Relaxed structures from a DFT study of Cl on O's site in amorphous In-Ga-Zn oxide (In:Ga:Zn = 1:4:1)

They can include metastable forms and reference structures, such as a clean host or a free molecule. Learned potentials proposed many of the starting structures, and made any amorphous part.

A periodic cell (ClGa48In12O101Zn12, charge +1), relaxed in r2SCAN:
174
Lattice="12.8658 0 0 0 12.8658 0 0 0 12.8658" pbc="T T T"
O 10.271 1.554 0.154
O 12.523 3.509 0.44
O 4.606 6.399 0.375
Ga 9.704 6.747 0.361
O 7.354 1.907 0.476
O 1.725 6.845 0.519
Ga 8.719 0.652 0.648
In 6.534 7.107 0.58
Zn 7.9 10.042 0.603
O 4.163 0.525 0.713
Ga 7.957 3.86 0.762
Zn 4.634 4.522 0.795
O 9.638 4.832 0.843
O 0.037 9.312 0.771
Ga 4.141 11.367 0.766
O 11.468 7.022 0.852
O 2.235 11.673 1.093
Zn 11.989 5.191 1.168
Ga 5.658 1.56 1.269
Ga 11.528 2.221 1.342
In 2.025 0.922 1.438
O 6.412 9.029 1.426
O 6.711 5.158 1.49
O 2.975 4.317 1.827
O 12.809 0.992 1.859
Ga 1.941 5.773 2.021
O 9.21 10.039 2.036
O 9.055 6.964 2.211
O 5.294 3.067 2.259
O 9.189 0.377 2.432
Ga 12.319 9.655 2.409
O 4.398 10.804 2.553
O 11.695 11.408 2.56
O 6.292 0.518 2.735
O 8.12 3.371 2.662
O 0.314 5.351 2.707
Ga 9.86 11.575 2.749
O 10.945 3.105 2.835
Ga 9.494 8.491 3.032
Ga 5.637 9.434 3.003
Zn 2.485 10.946 3.024
O 2.42 2.018 3.13
In 9.453 5.01 3.053
O 2.798 6.995 3.201
O 1.091 9.649 3.234
Ga 3.739 3.346 3.306
Ga 6.472 4.321 3.303
Ga 12.786 12.697 3.296
O 11.181 8.879 3.628
In 8 1.551 3.837
O 1.659 12.512 3.796
O 5.642 7.769 3.887
O 4.756 4.865 3.98
Ga 1.658 8.142 4.046
O 6.462 10.679 4.147
Ga 5.658 12.35 4.113
O 7.586 5.551 4.316
Ga 4.27 6.569 4.253
Ga 11.232 2.276 4.441
O 8.339 8.657 4.488
O 11.726 0.481 4.626
O 10.616 5.631 4.585
O 9.431 11.457 4.557
Ga 2.751 0.961 4.701
O 4.182 2.212 4.81
In 12.713 5.35 4.758
O 0.226 7.412 4.764
O 6.832 3.101 4.922
Ga 7.262 7.233 5.014
Cl 3.237 9.472 5
Ga 8.002 10.382 5.077
O 4.085 12.43 5.144
O 9.581 2.052 5.2
O 12.459 3.268 5.329
O 6.797 0.43 5.366
Ga 11.949 8.825 5.416
Ga 10.888 11.968 5.617
O 12.184 10.701 5.679
Ga 5.687 1.963 5.809
O 1.75 4.765 5.785
O 3.626 6.871 5.986
Zn 7.7 4.433 6.081
O 1.945 1.563 6.34
Ga 1.042 3.179 6.434
Ga 10.248 5.988 6.396
O 6.28 7.618 6.539
O 8.546 6.752 6.583
O 10.705 8.102 6.551
Ga 3.679 11.355 6.622
O 0.49 8.767 6.85
O 1.857 11.705 6.84
O 12.042 5.794 6.892
Ga 4.615 8.197 6.924
O 8.091 10.563 6.865
Ga 9.711 2.509 7.02
O 9.43 4.317 6.961
Ga 2.645 5.74 7.089
O 4.878 10.045 7.092
Zn 8.07 12.671 7.058
O 10.173 12.572 7.152
Zn 9.139 8.843 7.271
Ga 0.53 10.518 7.326
O 5.149 2.15 7.544
O 6.449 4.989 7.468
O 8.211 1.69 7.677
Ga 12.715 7.279 7.729
Ga 2.076 0.554 7.914
Ga 7.239 6.687 7.94
O 11.223 2.018 7.955
O 3.478 4.383 8.056
O 6.517 12.404 8.215
O 0.821 3.495 8.265
O 1.605 6.72 8.324
O 3.726 12.441 8.268
Ga 5.338 3.92 8.427
Ga 11.463 0.011 8.457
In 6.481 10.345 8.538
O 12.108 10.991 8.543
O 4.254 7.558 8.582
O 7.722 8.601 8.603
O 0.468 0.475 8.751
Ga 5.25 0.735 8.792
O 2.031 9.819 8.934
Ga 11.998 3.279 9.031
Ga 2.407 3.493 9.263
O 11.805 7.743 9.271
Ga 2.576 8.081 9.272
O 2.977 1.756 9.445
Ga 7.988 1.743 9.49
O 11.085 4.775 9.534
Ga 3.18 11.106 9.624
O 6.351 2.608 9.692
O 7.76 6.312 9.663
O 4.683 10.153 9.861
O 9.302 2.83 10.143
O 5.069 4.808 10.12
O 10.933 0.06 10.233
In 11.985 9.739 10.241
Zn 4.976 6.717 10.323
In 8.993 4.835 10.351
Ga 11.568 6.321 10.393
O 8.169 0.258 10.531
O 5.292 0.261 10.615
In 8.328 8.311 10.622
O 9.937 9.788 10.64
O 7.146 10.416 10.648
O 12.414 2.366 10.665
In 0.412 0.216 10.816
O 3.091 7.273 10.866
Zn 9.525 11.641 10.861
O 1.986 4.077 10.97
O 2.46 12.107 10.981
Zn 10.513 1.738 11.124
Ga 5.977 3.634 11.206
Zn 1.851 5.953 11.342
O 9.938 6.528 11.293
O 0.688 8.691 11.256
Ga 6.801 12.155 11.341
O 6.022 7.99 11.403
In 3.637 1.173 11.486
Ga 5.368 9.72 11.501
O 12.829 6.004 11.646
O 12.659 11.328 11.593
Ga 0.707 3.144 11.893
O 7.526 4.355 11.876
O 1.63 1.527 12.281
O 4.819 2.862 12.404
In 1.441 10.393 12.408
O 3.581 9.71 12.609
O 5.696 11.231 12.624
O 8.372 8.035 12.736
O 8.358 11.87 12.736
Ga 0.09 7.655 12.757
Zn 3.396 7.788 12.815

A periodic cell (ClGa48In12O101Zn12, charge +1), relaxed in HSE06:
174
Lattice="12.8658 0 0 0 12.8658 0 0 0 12.8658" pbc="T T T"
O 10.277 1.529 0.162
O 4.612 6.399 0.346
O 12.518 3.5 0.424
Ga 9.709 6.745 0.368
O 7.353 1.915 0.498
O 1.722 6.844 0.531
In 6.526 7.116 0.568
Zn 7.907 10.04 0.608
O 4.176 0.52 0.693
Ga 8.712 0.655 0.653
Ga 7.947 3.874 0.775
Zn 4.62 4.526 0.796
O 0.051 9.312 0.797
Ga 4.137 11.353 0.753
O 9.626 4.84 0.862
O 11.471 7.016 0.853
O 2.24 11.675 1.086
Zn 12.001 5.185 1.172
Ga 5.654 1.561 1.276
Ga 11.536 2.212 1.337
In 2.036 0.91 1.414
O 6.425 9.019 1.435
O 6.714 5.181 1.495
O 2.975 4.33 1.849
O 12.83 0.996 1.852
Ga 1.94 5.781 2.035
O 9.217 10.048 2.039
O 5.298 3.079 2.25
O 9.076 6.979 2.217
O 9.156 0.371 2.438
Ga 12.325 9.675 2.426
O 4.383 10.767 2.528
O 11.694 11.422 2.565
O 8.115 3.392 2.674
O 0.318 5.346 2.717
O 6.276 0.541 2.755
O 10.943 3.084 2.825
Ga 9.859 11.585 2.752
Ga 9.498 8.505 3.037
Ga 5.637 9.437 3
Zn 2.486 10.953 3.028
O 2.477 1.979 3.094
In 9.437 5.033 3.053
O 2.79 6.998 3.218
Ga 3.752 3.342 3.302
Ga 6.47 4.34 3.301
O 1.091 9.657 3.254
Ga 12.791 12.712 3.291
O 11.183 8.891 3.631
In 7.993 1.574 3.837
O 1.653 12.514 3.806
O 5.633 7.784 3.902
O 4.758 4.875 3.971
Ga 1.652 8.148 4.056
O 6.462 10.694 4.135
Ga 5.674 12.369 4.136
O 7.58 5.567 4.315
Ga 4.268 6.575 4.258
Ga 11.224 2.279 4.436
O 8.331 8.665 4.483
O 11.721 0.484 4.614
O 10.617 5.612 4.578
O 9.436 11.452 4.556
Ga 2.757 0.958 4.692
O 4.169 2.227 4.825
In 12.71 5.352 4.76
O 0.222 7.412 4.764
O 6.825 3.112 4.921
Ga 7.258 7.244 5.017
Cl 3.24 9.457 5.009
Ga 8 10.389 5.067
O 4.086 12.424 5.137
O 9.579 2.043 5.2
O 12.46 3.267 5.315
O 6.796 0.455 5.371
Ga 11.942 8.821 5.42
Ga 10.892 11.973 5.609
O 12.173 10.697 5.69
Ga 5.681 1.983 5.81
O 1.739 4.758 5.794
O 3.638 6.86 5.994
Zn 7.694 4.447 6.08
O 1.937 1.556 6.329
Ga 1.031 3.17 6.428
Ga 10.247 5.983 6.384
O 6.287 7.61 6.548
O 10.697 8.101 6.546
O 8.549 6.75 6.578
Ga 3.677 11.347 6.616
O 1.859 11.688 6.848
O 9.432 4.311 6.939
O 12.036 5.801 6.881
Ga 4.624 8.188 6.928
O 0.478 8.766 6.851
O 8.088 10.558 6.852
Ga 9.71 2.509 7.019
Ga 2.647 5.727 7.087
O 4.874 10.038 7.087
O 10.187 12.564 7.149
Zn 8.079 12.672 7.073
Zn 9.131 8.845 7.266
Ga 0.516 10.515 7.319
O 6.457 4.992 7.484
O 5.167 2.151 7.554
O 8.23 1.684 7.7
Ga 12.713 7.276 7.727
Ga 2.069 0.546 7.901
Ga 7.258 6.682 7.944
O 11.213 2.017 7.963
O 3.48 4.382 8.069
O 6.516 12.386 8.208
O 0.814 3.478 8.258
O 1.608 6.722 8.304
O 3.721 12.44 8.254
Ga 5.347 3.925 8.441
Ga 11.458 0 8.464
In 6.479 10.339 8.531
O 4.255 7.569 8.587
O 7.718 8.604 8.608
O 12.114 10.98 8.554
O 0.464 0.46 8.742
Ga 5.25 0.714 8.773
O 2.037 9.81 8.944
Ga 11.997 3.266 9.038
Ga 2.397 3.48 9.254
O 11.821 7.734 9.277
Ga 2.574 8.073 9.255
O 2.962 1.749 9.441
Ga 7.993 1.758 9.507
O 11.098 4.764 9.551
Ga 3.177 11.102 9.617
O 6.366 2.632 9.694
O 7.818 6.32 9.654
O 4.694 10.177 9.851
O 5.087 4.82 10.123
O 10.924 0.044 10.231
O 9.303 2.837 10.172
In 11.98 9.738 10.245
Zn 4.952 6.723 10.334
In 9.005 4.835 10.38
Ga 11.573 6.316 10.398
O 8.158 0.265 10.535
O 5.297 0.278 10.598
In 8.333 8.31 10.618
O 9.94 9.777 10.644
O 7.15 10.421 10.636
O 12.422 2.338 10.662
In 0.436 0.206 10.797
O 3.064 7.269 10.854
Zn 9.513 11.634 10.871
O 1.963 4.069 10.954
O 2.467 12.115 10.963
Zn 10.517 1.718 11.129
Ga 5.981 3.64 11.208
Zn 1.839 5.942 11.347
O 9.953 6.511 11.309
O 0.657 8.706 11.281
Ga 6.793 12.153 11.326
O 6.015 8 11.401
In 3.647 1.173 11.473
Ga 5.367 9.725 11.482
O 12.676 11.336 11.581
O 12.828 6.019 11.653
Ga 0.707 3.122 11.887
O 7.527 4.352 11.885
O 1.646 1.521 12.272
O 4.813 2.869 12.39
In 1.427 10.391 12.419
O 3.564 9.713 12.591
O 5.686 11.225 12.604
O 8.366 8.012 12.723
O 8.347 11.877 12.736
Ga 0.088 7.659 12.772
Zn 3.385 7.785 12.8

A periodic cell (Ga48In12O102Zn12), relaxed in r2SCAN:
174
Lattice="12.8658 0 0 0 12.8658 0 0 0 12.8658" pbc="T T T"
O 10.293 1.566 0.121
O 4.675 6.41 0.265
O 12.528 3.506 0.41
Ga 9.741 6.748 0.35
O 7.407 1.919 0.488
O 1.812 6.837 0.521
In 6.588 7.106 0.532
Ga 8.76 0.646 0.633
Zn 7.914 10.054 0.595
O 4.226 0.526 0.768
Ga 7.996 3.877 0.764
Zn 4.68 4.575 0.845
Ga 4.189 11.339 0.765
O 9.686 4.832 0.86
O 11.493 7.093 0.873
O 0.378 9.261 1.006
Zn 12.084 5.238 1.088
O 2.299 11.66 1.086
Ga 5.715 1.589 1.293
Ga 11.533 2.236 1.328
O 6.46 9.01 1.411
In 2.036 0.89 1.467
O 6.732 5.164 1.5
O 12.798 0.986 1.834
O 3.072 4.49 1.957
O 9.247 10.024 2.015
Ga 1.978 5.923 2.132
O 9.078 6.969 2.192
O 5.341 3.071 2.308
O 9.264 0.358 2.412
O 4.383 10.691 2.534
Ga 12.529 9.593 2.603
O 11.768 11.325 2.591
O 6.364 0.508 2.731
O 8.164 3.372 2.666
O 0.34 5.356 2.686
Ga 9.928 11.544 2.722
O 10.966 3.077 2.848
In 9.512 5.014 3.049
Ga 9.543 8.486 3.017
Ga 5.662 9.395 2.983
Zn 2.518 10.891 3.014
O 2.46 2.086 3.09
Ga 3.789 3.385 3.34
Ga 6.53 4.317 3.322
O 2.829 7.161 3.272
Ga 12.785 12.691 3.267
O 11.231 8.816 3.649
O 1.181 9.727 3.635
O 1.695 12.564 3.635
In 8.05 1.543 3.832
O 5.675 7.746 3.851
O 4.837 4.85 4.064
O 6.485 10.674 4.101
Ga 5.694 12.352 4.106
Ga 4.295 6.553 4.215
O 7.643 5.551 4.309
Ga 11.265 2.242 4.448
Ga 1.933 8.28 4.528
O 8.375 8.66 4.478
O 9.454 11.449 4.523
O 11.766 0.438 4.645
Ga 2.8 0.954 4.592
O 10.658 5.666 4.584
In 12.762 5.364 4.75
O 4.241 2.151 4.792
O 0.356 7.409 4.751
O 6.893 3.09 4.939
Ga 7.274 7.235 4.999
Ga 8.016 10.39 5.05
O 4.023 12.306 4.951
O 9.617 2.027 5.21
O 12.465 3.263 5.334
O 3.292 9.247 5.33
O 6.8 0.417 5.369
Ga 11.972 8.716 5.429
Ga 10.885 11.923 5.626
Ga 5.736 1.972 5.832
O 1.773 4.698 5.785
O 12.106 10.597 5.768
O 3.57 6.803 5.917
Zn 7.715 4.459 6.099
Ga 3.518 10.925 6.126
O 1.9 1.475 6.196
Ga 1.058 3.123 6.422
Ga 10.253 6.005 6.394
O 6.209 7.615 6.466
O 8.519 6.76 6.567
O 10.695 8.049 6.581
O 1.804 11.495 6.625
Ga 4.512 8.293 6.712
O 8.084 10.612 6.837
O 12.055 5.75 6.892
O 0.505 8.663 6.874
Ga 9.74 2.513 7.03
O 9.455 4.324 6.963
O 4.9 10.125 7.021
Ga 2.679 5.694 7.076
O 10.18 12.569 7.15
Zn 7.993 12.689 7.081
Zn 9.104 8.839 7.239
Ga 0.485 10.397 7.368
O 5.199 2.193 7.545
O 6.466 5.014 7.481
Ga 1.94 0.251 7.571
O 8.234 1.695 7.671
Ga 12.739 7.185 7.783
O 11.267 2.014 7.948
Ga 7.179 6.746 7.909
O 3.531 4.388 8.057
O 0.935 3.362 8.275
O 1.632 6.656 8.33
O 3.546 12.503 8.272
O 6.428 12.502 8.264
O 4.243 7.635 8.443
Ga 11.467 12.859 8.439
Ga 5.381 3.927 8.457
O 7.645 8.643 8.541
In 6.399 10.418 8.481
O 12.107 10.955 8.585
O 0.509 0.408 8.667
Ga 5.032 0.782 8.824
O 1.962 9.822 8.914
Ga 12.092 3.241 9.03
Ga 2.599 8.092 9.181
Ga 2.526 3.472 9.294
O 11.864 7.694 9.326
Ga 7.957 1.753 9.479
Ga 3.133 11.148 9.548
O 11.201 4.731 9.575
O 7.858 6.365 9.602
O 3.444 1.947 9.653
O 6.404 2.716 9.724
O 4.63 10.187 9.824
O 9.316 2.835 10.107
O 5.093 4.888 10.127
O 10.963 0.051 10.215
Zn 4.955 6.792 10.25
In 9.022 4.84 10.314
In 11.964 9.716 10.286
O 8.203 0.289 10.541
Ga 11.634 6.277 10.467
In 8.266 8.353 10.57
O 9.909 9.789 10.611
O 7.126 10.453 10.584
O 5.316 0.264 10.656
O 12.486 2.284 10.654
In 0.447 0.169 10.777
O 3.077 7.321 10.81
Zn 9.531 11.652 10.846
O 1.964 4.092 10.951
O 2.429 12.075 10.986
Zn 10.525 1.739 11.084
Ga 5.995 3.723 11.23
O 9.995 6.456 11.321
O 6.045 8.036 11.327
O 0.635 8.72 11.348
Ga 6.81 12.175 11.307
Zn 1.893 5.964 11.364
Ga 5.356 9.759 11.446
In 3.732 1.226 11.597
O 12.637 11.326 11.643
O 0.008 6.002 11.751
Ga 0.745 3.108 11.897
O 7.569 4.418 11.887
O 1.691 1.525 12.315
In 1.477 10.421 12.405
O 4.901 2.928 12.482
O 3.625 9.714 12.572
O 5.748 11.217 12.632
O 8.402 8.026 12.685
O 8.401 11.864 12.717
Zn 3.443 7.803 12.787
Ga 0.165 7.69 12.853

A periodic cell (ClGa48In12O101Zn12, charge -1), relaxed in r2SCAN:
174
Lattice="12.8658 0 0 0 12.8658 0 0 0 12.8658" pbc="T T T"
O 4.622 6.208 0.098
Ga 0.152 7.71 0.07
Zn 3.364 7.761 0.088
O 10.259 1.533 0.182
O 12.341 3.527 0.306
Ga 9.695 6.868 0.397
O 7.373 2.008 0.547
O 1.751 6.74 0.548
Zn 4.193 4.383 0.647
In 6.515 7.101 0.592
Ga 8.685 0.688 0.673
O 2.252 3.912 0.696
Zn 7.827 10.077 0.651
O 4.202 0.595 0.833
Ga 7.987 3.956 0.834
Ga 4.182 11.431 0.813
O 9.697 4.901 0.898
O 11.444 7.195 0.912
Zn 11.845 5.246 0.982
O 0.469 9.263 1.107
O 2.311 11.713 1.125
Ga 5.643 1.749 1.341
Ga 11.504 2.274 1.351
O 6.365 9.008 1.451
In 2.106 1.104 1.56
O 6.866 5.32 1.633
Ga 1.725 5.316 1.793
O 12.84 1.103 1.866
O 9.168 10.078 2.07
O 5.151 3.335 2.243
O 9.078 7.02 2.247
O 9.184 0.355 2.444
O 0.125 5.266 2.624
Cl 3.301 8.262 2.588
O 4.498 10.99 2.637
O 11.769 11.397 2.57
O 8.136 3.417 2.711
Ga 12.591 9.661 2.673
O 6.272 0.688 2.797
Ga 9.929 11.575 2.755
O 10.886 3.064 2.884
O 3.085 5.289 3.036
Ga 5.57 9.393 3.027
Zn 2.533 11.007 3.033
In 9.551 5.051 3.094
Ga 9.511 8.542 3.059
O 2.502 2.34 3.214
Ga 12.815 12.752 3.248
Ga 6.579 4.429 3.358
Ga 3.867 3.584 3.636
O 11.203 8.921 3.649
O 1.753 12.764 3.566
O 1.123 10.004 3.818
In 8.064 1.551 3.878
Ga 4.192 6.499 4.024
O 5.707 7.732 3.957
Ga 5.608 12.325 4.033
O 6.494 10.668 4.109
O 5.091 4.923 4.409
O 7.775 5.553 4.415
Ga 11.334 2.31 4.487
O 10.722 5.749 4.594
O 0.447 7.597 4.641
O 8.414 8.669 4.586
O 9.473 11.484 4.564
O 11.826 0.484 4.662
Ga 2.828 1.064 4.654
In 12.862 5.526 4.729
O 4.309 2.195 4.883
O 6.948 3.041 4.989
Ga 7.279 7.225 5.033
O 3.984 12.343 5.023
Ga 1.879 8.732 5.118
Ga 8.016 10.431 5.072
O 9.686 2.011 5.248
O 12.569 3.37 5.29
O 6.814 0.352 5.365
Ga 11.942 8.788 5.379
O 3.325 7.21 5.568
Ga 10.899 12.011 5.656
O 12.062 10.637 5.836
Ga 5.81 1.902 5.888
O 1.825 4.907 5.914
Ga 3.305 10.756 5.906
Zn 7.714 4.396 6.146
O 1.934 1.585 6.256
Ga 10.277 5.912 6.407
Ga 1.117 3.277 6.45
O 6.23 7.446 6.555
O 8.64 6.815 6.683
O 10.85 8.141 6.702
Ga 4.576 8.169 6.664
O 1.747 11.582 6.683
O 0.642 8.746 6.822
O 12.076 5.808 6.873
O 4.777 9.98 6.854
O 8.09 10.598 6.869
O 9.482 4.277 6.955
Ga 9.788 2.463 7.069
Zn 7.979 12.672 7.124
O 10.217 12.653 7.192
Ga 2.699 5.932 7.254
Zn 9.136 8.82 7.265
Ga 0.437 10.483 7.415
Ga 1.965 0.322 7.611
O 5.238 2.176 7.589
O 6.584 4.945 7.611
O 8.264 1.676 7.723
Ga 12.589 7.322 7.764
O 3.552 4.442 8.049
Ga 7.271 6.686 7.998
O 11.298 2.067 8.052
O 3.845 7.343 8.125
O 6.356 12.423 8.202
O 0.949 3.392 8.29
O 3.532 12.522 8.35
In 6.322 10.362 8.428
Ga 11.499 0.063 8.508
Ga 5.379 3.906 8.496
O 1.41 6.71 8.461
O 7.622 8.63 8.564
O 12.052 10.981 8.638
O 0.54 0.413 8.739
Ga 5.038 0.758 8.841
O 1.883 9.84 8.976
Ga 12.163 3.286 9.152
Ga 2.5 8.102 9.222
Ga 2.548 3.502 9.288
O 11.77 7.797 9.358
Ga 8.037 1.754 9.54
Ga 3.106 11.137 9.55
O 11.181 4.784 9.59
O 3.478 1.983 9.678
O 7.874 6.385 9.711
O 6.463 2.67 9.763
O 4.54 10.02 9.751
O 5.087 4.775 10.204
O 10.989 0.136 10.284
O 9.329 2.842 10.266
In 9.037 4.856 10.417
In 11.954 9.778 10.366
O 8.182 0.193 10.461
Ga 11.595 6.348 10.475
In 8.222 8.416 10.617
O 7.011 10.391 10.584
O 5.329 0.221 10.654
O 9.886 9.855 10.704
O 12.595 2.37 10.758
O 1.913 4.186 10.849
Zn 4.87 6.53 10.83
O 3.066 7.354 10.822
In 0.481 0.27 10.87
Zn 9.581 11.728 10.854
O 2.481 12.061 11.03
Zn 10.687 1.858 11.197
Ga 6.05 3.622 11.277
Zn 1.797 6.022 11.329
Ga 6.808 12.124 11.319
O 9.973 6.508 11.386
O 5.984 8.011 11.443
O 0.607 8.75 11.427
Ga 5.245 9.727 11.449
In 3.712 1.132 11.59
O 12.673 11.382 11.681
O 12.796 6.067 11.783
O 7.537 4.464 11.962
Ga 1.004 3.246 12.172
O 1.707 1.48 12.341
O 4.918 2.816 12.475
In 1.495 10.452 12.46
O 3.602 9.677 12.612
O 5.67 11.207 12.616
O 8.34 8.098 12.735
O 8.28 11.912 12.752

A periodic cell (ClGa48In12O101Zn12, charge -1), relaxed in HSE06:
174
Lattice="12.8658 0 0 0 12.8658 0 0 0 12.8658" pbc="T T T"
O 4.63 6.222 0.098
Ga 0.146 7.723 0.071
Zn 3.358 7.769 0.081
O 10.265 1.517 0.192
O 12.348 3.523 0.306
Ga 9.702 6.864 0.401
O 7.379 2.014 0.571
Zn 4.197 4.385 0.637
O 1.744 6.769 0.564
In 6.515 7.11 0.582
Ga 8.684 0.69 0.683
O 2.253 3.968 0.671
Zn 7.833 10.078 0.656
O 4.215 0.587 0.816
Ga 7.987 3.962 0.841
Ga 4.187 11.419 0.804
O 9.694 4.903 0.922
O 11.447 7.195 0.91
Zn 11.851 5.244 0.993
O 0.446 9.288 1.098
O 2.319 11.711 1.117
Ga 5.643 1.75 1.342
Ga 11.516 2.267 1.346
In 2.111 1.055 1.546
O 6.378 8.998 1.459
O 6.876 5.338 1.627
Ga 1.729 5.34 1.798
O 12.852 1.093 1.851
O 9.171 10.084 2.078
O 5.16 3.342 2.233
O 9.095 7.031 2.251
O 9.154 0.348 2.456
O 0.135 5.274 2.634
Cl 3.314 8.252 2.591
O 4.5 10.973 2.622
O 11.759 11.403 2.58
O 8.133 3.435 2.723
Ga 12.584 9.671 2.672
O 6.258 0.703 2.811
Ga 9.922 11.582 2.764
O 10.89 3.046 2.875
O 3.083 5.279 3.042
Ga 5.574 9.393 3.026
Zn 2.534 10.997 3.029
In 9.533 5.069 3.093
Ga 9.514 8.552 3.066
O 2.546 2.299 3.167
Ga 12.81 12.759 3.242
Ga 6.58 4.448 3.348
Ga 3.875 3.576 3.617
O 1.743 12.753 3.564
O 11.206 8.922 3.652
O 1.127 9.98 3.804
In 8.052 1.568 3.88
Ga 4.188 6.497 4.027
O 5.699 7.743 3.971
Ga 5.614 12.329 4.038
O 6.497 10.676 4.103
O 5.094 4.925 4.387
O 7.768 5.566 4.418
Ga 11.323 2.314 4.483
O 11.82 0.491 4.649
Ga 2.826 1.058 4.638
O 10.714 5.714 4.594
O 8.406 8.672 4.585
O 9.481 11.473 4.57
In 12.851 5.527 4.735
O 0.438 7.59 4.663
O 4.283 2.215 4.899
O 6.937 3.04 4.992
Ga 7.27 7.234 5.033
O 3.982 12.336 5.005
Ga 1.874 8.725 5.119
Ga 8.015 10.432 5.07
O 9.681 2.003 5.246
O 12.562 3.368 5.287
O 6.799 0.366 5.365
Ga 11.946 8.801 5.382
O 3.327 7.203 5.566
Ga 10.909 12.014 5.65
O 12.081 10.649 5.828
Ga 5.791 1.913 5.884
O 1.804 4.904 5.928
Ga 3.313 10.749 5.91
Zn 7.695 4.398 6.147
O 1.921 1.575 6.238
Ga 1.106 3.269 6.447
Ga 10.263 5.874 6.402
O 6.239 7.442 6.564
O 8.659 6.817 6.688
Ga 4.578 8.152 6.663
O 10.866 8.184 6.718
O 1.762 11.571 6.692
O 0.647 8.752 6.824
O 9.468 4.254 6.944
O 12.053 5.825 6.866
O 4.777 9.963 6.854
O 8.08 10.6 6.863
Ga 9.787 2.445 7.068
Zn 7.954 12.672 7.126
O 10.242 12.65 7.186
Ga 2.683 5.927 7.261
Zn 9.139 8.825 7.273
Ga 0.44 10.482 7.412
Ga 1.956 0.319 7.597
O 5.249 2.18 7.595
O 6.585 4.954 7.625
O 8.28 1.656 7.741
Ga 12.563 7.338 7.757
Ga 7.294 6.684 8
O 11.293 2.066 8.059
O 3.549 4.448 8.065
O 3.825 7.339 8.116
O 6.337 12.409 8.203
O 0.95 3.366 8.287
O 1.392 6.716 8.446
In 6.316 10.358 8.426
O 3.516 12.539 8.358
Ga 11.501 0.056 8.513
Ga 5.38 3.911 8.505
O 7.615 8.634 8.567
O 12.065 10.972 8.642
O 0.539 0.404 8.732
Ga 5.033 0.757 8.841
O 1.897 9.836 8.98
Ga 12.169 3.27 9.161
Ga 2.482 8.093 9.211
Ga 2.544 3.495 9.287
O 11.776 7.79 9.371
Ga 3.104 11.142 9.549
Ga 8.044 1.758 9.551
O 11.199 4.771 9.601
O 3.494 1.998 9.692
O 7.929 6.398 9.703
O 4.552 10.046 9.75
O 6.475 2.679 9.762
O 5.107 4.783 10.209
O 10.979 0.124 10.277
O 9.33 2.847 10.279
In 9.048 4.855 10.435
In 11.948 9.781 10.365
O 8.172 0.195 10.465
Ga 11.603 6.337 10.479
In 8.214 8.429 10.612
O 7.018 10.392 10.578
O 5.331 0.231 10.654
O 9.887 9.848 10.701
O 12.599 2.343 10.761
O 1.889 4.18 10.836
Zn 4.855 6.535 10.836
O 3.052 7.348 10.813
In 0.502 0.272 10.857
Zn 9.57 11.725 10.854
O 2.481 12.07 11.024
Zn 10.685 1.838 11.2
Ga 6.06 3.621 11.274
Zn 1.796 6.012 11.346
Ga 6.803 12.121 11.312
O 9.995 6.467 11.409
O 5.981 8.019 11.441
O 0.589 8.772 11.436
Ga 5.243 9.73 11.441
In 3.725 1.139 11.589
O 12.687 11.397 11.662
O 12.803 6.085 11.79
O 7.546 4.449 11.965
Ga 1.015 3.245 12.181
O 1.73 1.488 12.345
O 4.928 2.818 12.472
In 1.483 10.46 12.459
O 3.592 9.688 12.602
O 5.669 11.196 12.604
O 8.34 8.078 12.72
O 8.27 11.921 12.756
